Relaxed point defects in ZnAl2GeN4 (I-42m)

Each is one defect in a periodic cell, named by the atoms that it adds and removes. Nearby atoms may have rearranged, and its site needn't be the most stable one. Unless it was free, the lattice is the bulk crystal's, which may come from another functional.

Zn in place of one N atom (Al20Ge10N39Zn11, charge +5), relaxed in r2SCAN+rVV10:
80
Lattice="-4.4543 0 8.71 -8.9087 4.4543 0 -6.6815 -6.6815 -4.355" pbc="T T T"
N -7.907 -5.535 -3.261
N -9.969 -3.428 -3.209
Al -7.072 -4.163 -2.457
Al -13.055 -2.627 -2.473
Al -11.083 -4.548 -2.169
Al -8.983 -2.181 -2.18
Al -11.029 0.03 -2.173
Zn -13.56 -0.213 -1.726
N -7.766 1.136 -1.176
N -10.067 -5.677 -1.118
N -12.139 -3.35 -1.108
N -7.808 -3.231 -1.112
N -10.121 -1.174 -1.122
N -5.666 -1.171 -1.144
N -12.214 1.164 -1.146
Ge -6.695 2.128 -0.063
Zn -8.951 -4.467 0.011
Ge -11.111 -2.258 0.01
Ge -6.719 -2.186 -0.003
Zn -8.914 -0.009 0.014
Zn -4.476 -0.024 0.013
Ge -11.111 2.242 0.04
Ge -15.776 -2.426 0.204
Zn -13.165 0.2 0.534
N -3.285 -1.191 1.149
N -5.641 1.173 1.143
N -7.749 3.223 1.083
N -14.522 -3.317 1.16
N -10.089 -3.289 1.162
N -5.697 -3.234 1.173
N -16.666 -1.177 1.163
N -12.146 -1.239 1.193
N -7.747 -1.178 1.154
N -10.09 1.165 1.155
Al -11.155 -4.465 2.167
Al -17.875 -2.264 2.202
Al -13.363 -2.256 2.209
Al -8.911 -2.234 2.175
Al -4.478 -2.163 2.228
Al -15.615 0 2.2
Al -11.074 -0.013 2.229
Al -6.696 -0.005 2.187
Al -2.246 -0.006 2.173
Al -8.883 2.192 2.168
N -9.989 -5.525 3.215
N -16.784 -3.421 3.219
N -12.322 -3.434 3.238
N -7.872 -3.412 3.228
N -14.426 -1.052 3.202
N -5.527 -1.03 3.235
N -12.329 1.036 3.168
N -7.867 1.043 3.215
N -9.904 3.438 3.174
N -9.939 -1.083 3.252
Ge -13.439 -4.486 4.297
Ge -8.934 -4.471 4.266
Zn -15.527 -2.29 4.276
Zn -11.196 -2.172 4.295
Zn -6.689 -2.218 4.35
Ge -13.367 0.001 4.334
Ge -8.897 0.004 4.358
Ge -4.466 -0.01 4.374
Zn -11.18 2.187 4.361
Zn -6.676 2.165 4.36
N -12.344 -1.068 5.483
N -7.854 -1.046 5.485
N -9.982 1.036 5.475
N -5.503 1.033 5.514
N -14.408 1.051 5.463
N -12.316 3.383 5.49
N -9.943 -3.469 5.575
N -16.825 -1.034 5.561
Al -8.905 -2.104 6.545
Al -11.165 -0.016 6.504
Al -6.676 -0.019 6.524
Al -13.373 2.215 6.517
Al -8.95 2.159 6.548
N -7.765 1.131 7.548
N -5.656 -1.218 7.56
Zn -13.386 4.423 8.69

Zn in place of one N atom (Al20Ge10N39Zn11, charge -1, atomic moments summing to 1.1 μB), loosely relaxed in r2SCAN+rVV10:
80
Lattice="-4.4543 0 8.71 -8.9087 4.4543 0 -6.6815 -6.6815 -4.355" pbc="T T T"
Zn -15.568 -2.203 -4.284
N -9.982 -3.417 -3.251
N -7.911 -5.477 -3.241
Al -6.769 -4.266 -2.354
Al -13.179 -2.32 -2.364
Al -11.093 -4.516 -2.195
Al -8.981 -2.2 -2.213
Al -11.161 0.013 -2.198
N -12.112 -3.344 -1.171
N -7.809 -3.203 -1.169
N -10.131 -1.162 -1.16
N -5.644 -1.2 -1.158
N -7.751 1.12 -1.177
N -12.108 1.27 -1.162
N -10.064 -5.66 -1.132
Zn -14.405 -1.049 -1.046
Zn -8.88 -4.477 0.008
Zn -13.373 -4.424 0.003
Ge -11.142 -2.236 -0.016
Ge -6.696 -2.236 -0.018
Zn -4.454 -0.056 0.009
Zn -8.934 -0.016 -0.002
Ge -6.7 2.135 -0.019
Ge -11.077 2.281 0.007
Ge -15.67 -2.31 0.161
Zn -13.137 0.239 0.202
N -10.086 -3.274 1.137
N -7.731 -1.173 1.131
N -5.623 1.135 1.139
N -10.063 1.198 1.144
N -7.704 3.208 1.11
N -5.652 -3.208 1.194
N -12.121 -1.193 1.19
N -3.25 -1.176 1.161
N -14.569 -3.412 1.268
N -16.763 -1.209 1.276
Al -13.386 -2.243 2.13
Al -15.612 -0.016 2.147
Al -11.135 -4.448 2.176
Al -17.891 -2.261 2.25
Al -8.908 -2.22 2.159
Al -4.446 -2.189 2.206
Al -11.1 0.023 2.189
Al -6.684 -0.012 2.185
Al -2.185 -0.003 2.211
Al -8.891 2.243 2.214
N -9.996 -5.491 3.25
N -16.81 -3.473 3.218
N -12.337 -3.413 3.187
N -7.858 -3.388 3.182
N -14.402 -1.046 3.153
N -9.923 -1.016 3.189
N -5.495 -1.027 3.23
N -12.329 1.038 3.198
N -7.845 1.045 3.22
N -10.012 3.329 3.254
Zn -15.563 -2.258 4.24
Ge -13.404 -4.469 4.305
Ge -8.906 -4.431 4.329
Zn -11.167 -2.172 4.253
Zn -6.686 -2.229 4.335
Ge -13.392 -0.004 4.32
Ge -8.888 -0.004 4.36
Ge -4.445 0.007 4.374
Zn -11.167 2.188 4.382
N -9.95 -3.282 5.373
N -16.666 -1.036 5.359
N -12.355 -1.063 5.457
N -7.835 -1.042 5.498
N -14.417 1.046 5.479
N -9.984 0.99 5.499
N -5.494 1.057 5.501
N -12.337 3.384 5.514
Al -8.903 -2.222 6.518
Al -11.165 -0.055 6.504
Al -6.658 -0.004 6.531
Al -13.375 2.206 6.528
Al -8.951 2.134 6.571
N -5.579 -1.146 7.573
N -7.752 1.108 7.574

Zn in place of one N atom (Al20Ge10N39Zn11, charge -3), loosely relaxed in r2SCAN+rVV10:
80
Lattice="-4.4543 0 8.71 -8.9087 4.4543 0 -6.6815 -6.6815 -4.355" pbc="T T T"
Zn -15.535 -2.18 -4.223
N -7.943 -5.458 -3.26
N -9.99 -3.413 -3.274
Al -6.795 -4.285 -2.282
Al -13.197 -2.339 -2.297
Al -11.063 -4.539 -2.208
Al -9.014 -2.18 -2.228
Al -11.211 0 -2.177
N -12.051 -3.398 -1.17
N -7.875 -3.154 -1.171
N -5.652 -1.202 -1.159
N -10.145 -1.146 -1.16
N -7.752 1.101 -1.195
N -10.048 -5.677 -1.127
Zn -14.364 -1.007 -1.094
N -12.089 1.296 -1.139
Zn -8.865 -4.477 0.01
Zn -13.372 -4.395 -0.005
Ge -6.691 -2.27 -0.025
Ge -11.163 -2.224 -0.019
Zn -4.439 -0.074 -0.007
Zn -8.936 -0.025 0.001
Ge -6.687 2.109 -0.032
Ge -11.062 2.286 0.018
Ge -15.621 -2.235 0.066
Zn -13.191 0.208 0.203
N -10.089 -3.272 1.136
N -7.73 -1.176 1.13
N -5.602 1.11 1.13
N -7.676 3.165 1.095
N -14.581 -3.397 1.247
N -12.069 -1.186 1.239
N -3.238 -1.166 1.169
N -10.043 1.205 1.154
N -5.66 -3.151 1.258
N -16.763 -1.215 1.278
Al -13.402 -2.211 2.08
Al -15.608 -0.016 2.127
Al -11.139 -4.439 2.175
Al -17.886 -2.26 2.245
Al -8.91 -2.224 2.16
Al -4.434 -2.172 2.22
Al -11.083 0.037 2.202
Al -6.677 -0.022 2.182
Al -2.154 0.002 2.219
Al -8.866 2.254 2.228
N -14.404 -1.039 3.147
N -10.005 -5.497 3.239
N -16.812 -3.487 3.202
N -12.356 -3.398 3.157
N -7.869 -3.399 3.188
N -9.907 -1.007 3.198
N -12.328 1.046 3.211
N -7.829 1.036 3.228
N -5.493 -1.018 3.25
N -10.023 3.302 3.253
Zn -15.573 -2.257 4.221
Zn -11.18 -2.177 4.232
Ge -13.412 -4.462 4.276
Ge -8.928 -4.447 4.345
Zn -6.697 -2.24 4.333
Ge -13.407 0.003 4.318
Ge -8.872 -0.013 4.372
Ge -4.441 0.015 4.384
Zn -11.163 2.192 4.389
N -16.662 -1.056 5.339
N -9.983 -3.277 5.355
N -12.365 -1.062 5.443
N -7.838 -1.061 5.52
N -14.434 1.042 5.492
N -9.986 0.98 5.498
N -5.498 1.058 5.507
N -12.341 3.378 5.523
Al -8.93 -2.268 6.541
Al -11.168 -0.071 6.494
Al -6.653 -0.012 6.539
Al -8.951 2.145 6.542
Al -13.383 2.202 6.537
N -7.766 1.107 7.547
N -5.557 -1.129 7.591

Zn in place of one N atom (Al20Ge10N39Zn11, charge +2, atomic moments summing to 0.7 μB), loosely relaxed in r2SCAN+rVV10:
80
Lattice="-4.4543 0 8.71 -8.9087 4.4543 0 -6.6815 -6.6815 -4.355" pbc="T T T"
N -7.911 -5.538 -3.237
N -9.973 -3.428 -3.211
Al -6.934 -4.295 -2.339
Al -13.224 -2.489 -2.32
Al -11.11 -4.52 -2.173
Al -8.964 -2.209 -2.185
Al -11.057 0.013 -2.194
Zn -13.635 -0.254 -1.747
N -7.758 1.147 -1.16
N -12.217 1.159 -1.17
N -10.081 -5.666 -1.129
N -12.153 -3.342 -1.12
N -7.798 -3.245 -1.126
N -10.12 -1.184 -1.134
N -5.662 -1.185 -1.148
Zn -8.923 -4.49 0.03
Ge -11.13 -2.256 0.01
Ge -15.538 -2.237 0.023
Ge -6.708 -2.214 -0.003
Zn -8.919 -0.011 0.006
Zn -4.472 -0.024 0.011
Ge -11.138 2.225 0.023
Ge -6.693 2.159 -0.033
Zn -8.925 4.429 -0.009
Zn -13.247 0.112 0.451
N -7.742 -1.181 1.143
N -3.291 -1.199 1.149
N -10.103 1.158 1.143
N -5.643 1.163 1.145
N -7.759 3.217 1.108
N -14.539 -3.336 1.202
N -10.094 -3.288 1.156
N -5.686 -3.234 1.195
N -16.654 -1.195 1.166
N -12.15 -1.239 1.21
Al -11.15 -4.471 2.175
Al -17.825 -2.263 2.165
Al -13.379 -2.28 2.209
Al -8.913 -2.228 2.168
Al -4.471 -2.189 2.225
Al -15.62 -0.021 2.185
Al -11.1 -0.011 2.22
Al -6.695 -0.005 2.184
Al -2.233 -0.034 2.2
Al -8.927 2.207 2.19
N -9.975 -5.533 3.205
N -16.79 -3.433 3.223
N -12.318 -3.442 3.24
N -7.865 -3.402 3.206
N -14.42 -1.055 3.21
N -9.938 -1.06 3.227
N -5.52 -1.032 3.23
N -12.323 1.038 3.193
N -7.868 1.043 3.209
N -9.949 3.397 3.214
Ge -13.42 -4.486 4.323
Ge -8.924 -4.459 4.264
Zn -15.569 -2.274 4.306
Zn -11.175 -2.189 4.306
Zn -6.688 -2.223 4.347
Ge -13.365 -0.003 4.338
Ge -8.906 0.011 4.356
Ge -4.461 -0.007 4.373
Zn -11.137 2.229 4.358
Zn -6.704 2.195 4.387
N -9.948 -3.392 5.479
N -12.342 -1.065 5.49
N -16.781 -1.038 5.501
N -7.85 -1.036 5.484
N -9.982 1.023 5.492
N -5.505 1.033 5.514
N -14.405 1.051 5.473
N -12.326 3.386 5.5
Al -8.912 -2.128 6.513
Al -11.164 -0.014 6.515
Al -6.683 -0.008 6.534
Al -13.37 2.218 6.525
Al -8.941 2.188 6.533
N -5.66 -1.213 7.564
N -7.764 1.137 7.562

Zn in place of one N atom (Al20Ge10N39Zn11, charge +4, atomic moments summing to 0.6 μB), loosely relaxed in r2SCAN+rVV10:
80
Lattice="-4.4543 0 8.71 -8.9087 4.4543 0 -6.6815 -6.6815 -4.355" pbc="T T T"
N -7.916 -5.54 -3.264
N -9.965 -3.427 -3.21
Al -7.049 -4.213 -2.41
Al -13.104 -2.602 -2.42
Al -11.084 -4.541 -2.173
Al -8.977 -2.182 -2.182
Al -11.061 0.021 -2.175
Zn -13.655 -0.302 -1.691
N -7.757 1.142 -1.174
N -10.066 -5.678 -1.122
N -12.128 -3.357 -1.109
N -7.811 -3.226 -1.113
N -10.124 -1.174 -1.126
N -5.664 -1.177 -1.147
N -12.241 1.137 -1.143
Ge -6.684 2.141 -0.063
Zn -8.946 -4.468 0.015
Ge -11.113 -2.256 0.015
Ge -6.717 -2.189 0.001
Zn -8.915 -0.006 0.009
Zn -4.472 -0.018 0.001
Ge -11.13 2.226 0.03
Ge -15.673 -2.321 0.107
Zn -13.191 0.174 0.514
N -14.516 -3.293 1.144
N -16.645 -1.17 1.148
N -3.29 -1.194 1.144
N -5.637 1.171 1.14
N -7.749 3.214 1.082
N -10.088 -3.289 1.164
N -5.695 -3.227 1.188
N -12.139 -1.234 1.204
N -7.749 -1.176 1.154
N -10.096 1.163 1.152
Al -11.151 -4.469 2.171
Al -17.845 -2.26 2.178
Al -13.358 -2.254 2.21
Al -8.912 -2.233 2.18
Al -4.478 -2.169 2.229
Al -15.614 0.003 2.205
Al -11.08 -0.012 2.232
Al -6.694 -0.003 2.184
Al -2.245 -0.017 2.171
Al -8.894 2.193 2.167
N -9.977 -5.531 3.207
N -16.775 -3.418 3.211
N -12.318 -3.434 3.236
N -7.876 -3.414 3.232
N -14.421 -1.049 3.209
N -5.527 -1.028 3.236
N -12.324 1.043 3.181
N -7.866 1.043 3.214
N -9.905 3.436 3.179
N -9.939 -1.079 3.252
Ge -13.433 -4.481 4.298
Ge -8.934 -4.476 4.28
Zn -15.54 -2.282 4.293
Zn -11.187 -2.184 4.308
Ge -13.367 0.007 4.343
Zn -6.69 -2.22 4.354
Ge -8.897 0.002 4.36
Ge -4.465 -0.009 4.374
Zn -11.158 2.213 4.357
Zn -6.676 2.172 4.366
N -12.34 -1.063 5.485
N -7.861 -1.053 5.494
N -14.416 1.047 5.475
N -9.977 1.041 5.473
N -5.503 1.03 5.517
N -12.315 3.387 5.491
N -9.952 -3.472 5.566
N -16.824 -1.043 5.556
Al -8.914 -2.136 6.541
Al -11.158 -0.011 6.504
Al -6.683 -0.019 6.526
Al -13.372 2.216 6.519
Al -8.941 2.19 6.518
N -7.768 1.148 7.536
N -5.664 -1.222 7.56
Zn -13.383 4.42 8.686

Zn in place of one N atom (Al20Ge10N39Zn11, charge -2, atomic moments summing to 0.6 μB), loosely relaxed in r2SCAN+rVV10:
80
Lattice="-4.4543 0 8.71 -8.9087 4.4543 0 -6.6815 -6.6815 -4.355" pbc="T T T"
Zn -15.553 -2.196 -4.252
N -9.977 -3.42 -3.265
N -7.893 -5.457 -3.216
Al -6.755 -4.237 -2.257
Al -13.181 -2.374 -2.344
Al -11.063 -4.54 -2.208
Al -9.004 -2.185 -2.221
Al -11.188 0.004 -2.199
N -12.056 -3.394 -1.177
N -7.862 -3.158 -1.154
N -5.65 -1.202 -1.157
N -10.145 -1.149 -1.163
N -7.755 1.1 -1.197
N -12.099 1.28 -1.158
N -10.047 -5.673 -1.126
Zn -14.363 -1.077 -1.088
Zn -8.874 -4.474 0.019
Zn -13.371 -4.401 -0.008
Ge -11.16 -2.231 -0.027
Ge -6.702 -2.242 -0.01
Zn -4.441 -0.068 -0.002
Zn -8.942 -0.019 -0.002
Ge -6.691 2.105 -0.039
Ge -11.071 2.28 0.009
Ge -15.635 -2.279 0.119
Zn -13.233 0.28 0.171
N -10.096 -3.262 1.14
N -7.738 -1.163 1.138
N -5.607 1.115 1.131
N -10.059 1.202 1.149
N -7.693 3.162 1.077
N -12.141 -1.174 1.17
N -3.24 -1.17 1.165
N -14.569 -3.404 1.268
N -5.671 -3.157 1.252
N -16.761 -1.215 1.281
Al -13.39 -2.232 2.115
Al -15.618 -0.012 2.146
Al -11.134 -4.443 2.176
Al -8.915 -2.218 2.162
Al -4.44 -2.17 2.222
Al -11.113 0.028 2.176
Al -6.68 -0.011 2.187
Al -2.163 -0.002 2.219
Al -8.877 2.252 2.219
Al -17.886 -2.265 2.251
N -14.4 -1.04 3.147
N -10.003 -5.499 3.245
N -16.807 -3.489 3.206
N -12.337 -3.405 3.176
N -7.873 -3.392 3.19
N -9.932 -1.006 3.184
N -5.494 -1.014 3.247
N -12.328 1.045 3.203
N -7.839 1.044 3.224
N -10.014 3.32 3.257
Zn -15.561 -2.267 4.225
Zn -11.169 -2.178 4.248
Ge -13.38 -4.468 4.308
Ge -8.918 -4.448 4.342
Zn -6.694 -2.232 4.332
Ge -13.399 0.002 4.317
Ge -8.888 -0.005 4.357
Ge -4.44 0.015 4.383
Zn -11.163 2.191 4.387
N -16.658 -1.061 5.341
N -9.964 -3.283 5.366
N -12.361 -1.063 5.447
N -7.843 -1.046 5.504
N -14.428 1.045 5.481
N -9.98 0.986 5.502
N -5.495 1.061 5.505
N -12.339 3.38 5.521
Al -8.916 -2.243 6.526
Al -11.166 -0.066 6.495
Al -6.655 -0.007 6.531
Al -13.38 2.202 6.53
Al -8.938 2.135 6.564
N -5.572 -1.14 7.58
N -7.74 1.108 7.575

Al in place of one N atom (Al21Ge10N39Zn10, charge +2), loosely relaxed in r2SCAN+rVV10:
80
Lattice="-4.4543 0 8.71 -8.9087 4.4543 0 -6.6815 -6.6815 -4.355" pbc="T T T"
N -7.885 -5.558 -3.191
N -9.951 -3.43 -3.202
Al -6.697 -4.204 -2.352
Al -13.116 -2.232 -2.347
Al -15.469 -2.098 -2.257
Al -11.141 -4.465 -2.164
Al -8.926 -2.212 -2.185
Al -11.109 0.024 -2.18
N -7.726 -3.264 -1.152
N -10.096 -1.181 -1.152
N -10.124 -5.625 -1.106
N -12.182 -3.26 -1.143
N -5.644 -1.177 -1.148
N -12.24 1.117 -1.125
N -7.748 1.17 -1.148
Zn -8.881 -4.475 0.011
Zn -13.38 -4.44 0.022
Ge -11.113 -2.224 0.008
Ge -6.683 -2.209 0.006
Zn -8.911 -0.023 -0.012
Zn -4.49 -0.016 0.012
Ge -11.177 2.186 0.004
Ge -6.692 2.177 -0.012
Zn -13.411 -0.066 0.098
Ge -15.314 -1.993 0.289
N -10.074 -3.275 1.136
N -5.655 -3.27 1.145
N -7.73 -1.172 1.142
N -3.314 -1.214 1.137
N -10.11 1.148 1.127
N -16.682 -1.155 1.244
N -12.168 -1.215 1.162
N -5.656 1.185 1.166
N -7.778 3.264 1.163
N -14.512 -3.359 1.279
Al -11.126 -4.438 2.164
Al -13.323 -2.256 2.23
Al -17.815 -2.241 2.192
Al -8.908 -2.216 2.173
Al -4.477 -2.243 2.195
Al -15.601 0.031 2.219
Al -11.148 -0.009 2.182
Al -6.68 -0.021 2.196
Al -2.393 -0.026 2.204
Al -8.925 2.066 2.201
N -9.862 3.498 3.125
N -9.942 -5.478 3.205
N -16.791 -3.424 3.248
N -7.862 -3.37 3.215
N -14.376 -1.031 3.198
N -9.951 -1.027 3.195
N -5.498 -1.05 3.224
N -7.845 1.017 3.246
N -12.296 1.068 3.215
N -12.29 -3.44 3.263
Ge -13.405 -4.472 4.337
Ge -8.888 -4.424 4.34
Zn -15.526 -2.243 4.29
Zn -11.14 -2.164 4.313
Zn -6.688 -2.216 4.363
Ge -13.351 0.016 4.355
Ge -8.917 -0.019 4.374
Ge -4.482 -0.004 4.386
Zn -11.1 2.268 4.351
N -9.901 -3.297 5.426
N -16.658 -0.998 5.409
N -12.322 -1.048 5.497
N -7.862 -1.045 5.507
N -14.406 1.055 5.486
N -9.972 1.051 5.488
N -5.508 1.052 5.525
N -12.306 3.407 5.5
Al -8.891 -2.204 6.548
Al -11.145 -0.006 6.523
Al -6.71 0 6.518
Al -13.363 2.205 6.503
Al -8.937 2.187 6.568
N -5.693 -1.242 7.526
N -7.75 1.137 7.594
Zn -4.489 -0.02 8.388

Al in place of one N atom (Al21Ge10N39Zn10, charge +4), loosely relaxed in r2SCAN+rVV10:
80
Lattice="-4.4543 0 8.71 -8.9087 4.4543 0 -6.6815 -6.6815 -4.355" pbc="T T T"
N -7.931 -5.558 -3.269
N -9.963 -3.426 -3.207
N -12.411 -1.033 -3.088
Al -7.061 -4.282 -2.352
Al -13.161 -2.617 -2.362
Al -11.086 -4.539 -2.172
Al -8.965 -2.194 -2.181
Al -11 0.012 -2.177
Al -13.516 -0.159 -1.803
N -12.269 1.108 -1.161
N -7.757 1.15 -1.17
N -10.068 -5.68 -1.128
N -12.122 -3.363 -1.102
N -7.812 -3.232 -1.106
N -10.107 -1.183 -1.118
N -5.676 -1.167 -1.141
Ge -6.679 2.152 -0.063
Zn -8.946 -4.478 0.025
Ge -11.109 -2.264 0.019
Ge -15.587 -2.233 0.018
Ge -6.722 -2.191 0.007
Zn -8.902 -0.004 0.016
Zn -4.473 -0.001 0
Ge -11.143 2.217 0.035
Zn -8.94 4.405 -0.028
Zn -13.272 0.091 0.546
N -14.524 -3.271 1.128
N -16.627 -1.172 1.131
N -3.305 -1.203 1.134
N -10.106 1.153 1.144
N -5.64 1.177 1.142
N -7.762 3.206 1.078
N -10.087 -3.294 1.17
N -5.703 -3.223 1.198
N -12.134 -1.244 1.211
N -7.747 -1.178 1.163
Al -11.155 -4.474 2.168
Al -17.821 -2.258 2.15
Al -13.362 -2.27 2.211
Al -8.914 -2.232 2.184
Al -4.478 -2.177 2.23
Al -15.623 -0.005 2.204
Al -11.085 -0.015 2.23
Al -6.692 0.002 2.187
Al -2.25 -0.038 2.175
Al -8.913 2.197 2.168
N -9.98 -5.547 3.201
N -16.773 -3.407 3.211
N -12.313 -3.441 3.244
N -7.88 -3.418 3.245
N -14.421 -1.05 3.215
N -5.526 -1.03 3.235
N -12.317 1.044 3.183
N -7.871 1.048 3.208
N -9.904 3.44 3.182
N -9.942 -1.081 3.255
Ge -13.437 -4.487 4.299
Ge -8.945 -4.489 4.261
Zn -15.538 -2.292 4.295
Zn -11.194 -2.185 4.311
Ge -13.352 0.005 4.336
Zn -11.137 2.238 4.344
Zn -6.687 -2.217 4.354
Ge -8.904 0.015 4.354
Ge -4.463 -0.008 4.372
Zn -6.687 2.176 4.377
N -12.336 -1.064 5.492
N -7.861 -1.045 5.484
N -9.979 1.046 5.475
N -5.506 1.028 5.517
N -14.402 1.05 5.469
N -12.315 3.391 5.491
N -9.945 -3.517 5.627
Al -8.925 -2.081 6.535
Al -11.162 0.003 6.505
Al -6.689 -0.012 6.525
Al -13.364 2.223 6.518
Al -8.935 2.216 6.496
N -7.775 1.158 7.525
N -5.685 -1.238 7.553

Al in place of one N atom (Al21Ge10N39Zn10, charge +6), loosely relaxed in r2SCAN+rVV10:
80
Lattice="-4.4543 0 8.71 -8.9087 4.4543 0 -6.6815 -6.6815 -4.355" pbc="T T T"
N -7.915 -5.548 -3.267
N -9.967 -3.428 -3.208
N -12.411 -1.019 -3.077
Al -13.056 -2.667 -2.46
Al -7.111 -4.174 -2.45
Al -11.075 -4.553 -2.166
Al -8.978 -2.184 -2.18
Al -10.95 0.031 -2.166
Al -13.412 -0.059 -1.844
N -7.77 1.14 -1.173
N -12.231 1.151 -1.164
N -10.063 -5.683 -1.118
N -12.129 -3.36 -1.097
N -7.813 -3.231 -1.105
N -10.102 -1.181 -1.109
N -5.68 -1.15 -1.133
Ge -6.698 2.129 -0.062
Zn -8.953 -4.475 0.017
Ge -11.1 -2.272 0.013
Ge -6.732 -2.18 -0.004
Zn -8.901 -0.007 0.026
Zn -4.481 -0.006 0.019
Ge -11.113 2.244 0.046
Zn -8.941 4.411 -0.019
Ge -15.771 -2.424 0.197
Zn -13.235 0.123 0.579
N -3.295 -1.193 1.136
N -10.094 1.16 1.145
N -5.644 1.181 1.148
N -7.758 3.222 1.081
N -14.523 -3.322 1.159
N -10.083 -3.294 1.17
N -5.713 -3.234 1.167
N -12.14 -1.257 1.191
N -16.668 -1.182 1.163
N -7.745 -1.178 1.164
Al -11.156 -4.469 2.166
Al -17.872 -2.271 2.195
Al -13.364 -2.273 2.212
Al -8.914 -2.232 2.181
Al -4.481 -2.165 2.22
Al -15.627 -0.007 2.203
Al -11.073 -0.015 2.22
Al -6.696 -0.001 2.192
Al -2.25 -0.016 2.173
Al -8.89 2.191 2.166
N -9.998 -5.539 3.217
N -16.786 -3.417 3.226
N -12.314 -3.438 3.248
N -7.873 -3.412 3.245
N -14.425 -1.052 3.199
N -5.525 -1.031 3.231
N -12.33 1.032 3.151
N -7.869 1.048 3.211
N -9.909 3.431 3.174
N -9.943 -1.082 3.254
Ge -8.945 -4.482 4.242
Ge -13.441 -4.492 4.295
Zn -15.512 -2.305 4.262
Zn -11.208 -2.159 4.286
Zn -6.683 -2.211 4.35
Ge -13.358 0.001 4.323
Ge -8.903 0.018 4.35
Zn -11.183 2.191 4.35
Ge -4.463 -0.013 4.372
Zn -6.678 2.162 4.364
N -14.393 1.059 5.449
N -12.345 -1.068 5.483
N -7.847 -1.03 5.471
N -9.99 1.04 5.471
N -5.498 1.031 5.511
N -12.314 3.382 5.487
N -9.93 -3.512 5.646
Al -8.91 -2.023 6.548
Al -11.176 -0.004 6.5
Al -6.672 -0.01 6.521
Al -13.366 2.224 6.514
Al -8.957 2.162 6.543
N -7.769 1.134 7.544
N -5.669 -1.229 7.554

Al in place of one N atom (Al21Ge10N39Zn10, charge -2), loosely relaxed in r2SCAN+rVV10:
80
Lattice="-4.4543 0 8.71 -8.9087 4.4543 0 -6.6815 -6.6815 -4.355" pbc="T T T"
Zn -15.549 -2.193 -4.246
N -7.954 -5.469 -3.273
N -9.989 -3.414 -3.269
Al -6.857 -4.251 -2.33
Al -13.163 -2.404 -2.343
Al -11.059 -4.545 -2.205
Al -9.016 -2.173 -2.225
Al -11.193 0.01 -2.184
N -12.048 -3.402 -1.161
N -7.875 -3.147 -1.162
N -5.654 -1.205 -1.162
N -10.151 -1.147 -1.158
N -7.753 1.1 -1.197
N -10.042 -5.678 -1.126
Al -14.343 -0.984 -1.076
N -12.101 1.286 -1.141
Zn -8.873 -4.473 0.012
Zn -13.365 -4.41 0.002
Ge -11.147 -2.233 -0.01
Ge -6.704 -2.242 -0.015
Zn -4.443 -0.072 -0.011
Zn -8.94 -0.02 -0.002
Ge -6.685 2.103 -0.044
Ge -11.068 2.284 0.013
Ge -15.652 -2.277 0.096
Zn -13.153 0.237 0.266
N -10.082 -3.275 1.146
N -7.738 -1.164 1.137
N -5.604 1.115 1.129
N -10.052 1.201 1.15
N -7.687 3.156 1.078
N -14.573 -3.393 1.247
N -12.068 -1.197 1.243
N -3.245 -1.17 1.162
N -5.669 -3.149 1.251
N -16.754 -1.212 1.27
Al -13.39 -2.222 2.107
Al -15.611 -0.008 2.14
Al -11.135 -4.444 2.179
Al -17.883 -2.26 2.244
Al -8.91 -2.219 2.167
Al -4.44 -2.168 2.219
Al -11.082 0.033 2.206
Al -6.677 -0.014 2.186
Al -2.168 -0.005 2.208
Al -8.873 2.243 2.215
N -14.404 -1.039 3.148
N -9.999 -5.499 3.245
N -16.807 -3.481 3.203
N -12.348 -3.406 3.17
N -7.868 -3.394 3.191
N -9.909 -1.009 3.205
N -5.493 -1.014 3.249
N -12.328 1.047 3.205
N -7.832 1.043 3.228
N -10.017 3.307 3.244
Zn -15.571 -2.253 4.227
Zn -11.174 -2.175 4.241
Ge -13.422 -4.464 4.272
Ge -8.922 -4.443 4.339
Zn -6.691 -2.234 4.333
Ge -13.402 0.005 4.316
Ge -8.872 -0.008 4.371
Ge -4.439 0.014 4.384
Zn -11.165 2.191 4.384
N -9.975 -3.287 5.371
N -16.672 -1.051 5.356
N -12.365 -1.063 5.443
N -7.835 -1.055 5.513
N -14.43 1.044 5.487
N -9.986 0.985 5.495
N -5.493 1.058 5.509
N -12.335 3.381 5.52
Al -8.919 -2.247 6.532
Al -11.167 -0.068 6.491
Al -6.652 -0.012 6.535
Al -8.951 2.145 6.541
Al -13.379 2.204 6.531
N -7.767 1.109 7.543
N -5.565 -1.138 7.583
